Relaxed surfaces of MnVO4 (Imma)

Miller indices refer to the conventional cell with roughly a = 5.8 Å, b = 6.2 Å, c = 7.1 Å. A slab's termination, or an adsorbate's site, needn't be the most stable one. Unless it was free, the lattice is the bulk crystal's, which may come from another functional.

A (001) slab (12 Mn, 48 O and 12 V atoms), relaxed in r2SCAN:
72
Lattice="5.7486 0 0 0 12.4117 0 0 0 24.073" pbc="T T F"
O 1.37 1.553 7.279
O 4.376 1.553 7.288
O 1.373 7.759 7.288
O 4.379 7.758 7.279
V 0.003 1.552 8.202
V 5.746 7.758 8.202
O 2.874 3.435 8.458
O 2.874 5.875 8.458
O 2.874 9.641 8.458
O 2.874 12.081 8.458
O 0 3.437 8.57
Mn 1.435 4.655 8.648
Mn 4.314 4.655 8.648
O 0 5.872 8.568
O 0 9.643 8.57
Mn 1.435 10.861 8.648
Mn 4.314 10.861 8.648
O 0 12.078 8.568
V 2.877 1.552 8.801
V 2.872 7.758 8.801
O 1.532 1.552 9.824
O 4.211 1.552 9.833
O 1.537 7.758 9.833
O 4.217 7.758 9.824
O 1.518 4.654 10.763
O 4.231 4.653 10.763
O 1.518 10.859 10.763
O 4.231 10.86 10.763
V 2.874 4.654 11.774
V 2.874 10.86 11.774
O 0 0.303 11.965
Mn 1.437 1.551 12.036
Mn 4.311 1.551 12.036
O 0 2.799 11.967
O 0 6.509 11.965
Mn 1.437 7.757 12.036
Mn 4.311 7.757 12.036
O 0 9.005 11.967
O 2.874 0.303 12.106
O 2.874 2.799 12.108
O 2.875 6.509 12.106
O 2.875 9.005 12.108
V 0 4.654 12.299
V 0 10.86 12.299
O 1.356 4.655 13.31
O 4.392 4.654 13.31
O 1.356 10.86 13.31
O 4.392 10.861 13.31
O 1.343 1.55 14.249
O 4.412 1.551 14.24
O 1.337 7.756 14.24
O 4.406 7.756 14.249
V 5.746 1.55 15.272
V 0.003 7.756 15.272
Mn 1.439 4.653 15.425
Mn 4.309 4.653 15.425
Mn 1.439 10.859 15.425
Mn 4.309 10.859 15.425
O 2.874 3.436 15.505
O 2.875 5.871 15.503
O 2.875 9.642 15.505
O 2.874 12.077 15.503
O 0 3.433 15.615
O 0 5.873 15.615
O 0 9.639 15.615
O 0 12.079 15.615
V 2.871 1.55 15.871
V 2.877 7.756 15.871
O 1.505 1.55 16.794
O 4.247 1.55 16.785
O 1.501 7.755 16.785
O 4.244 7.756 16.794
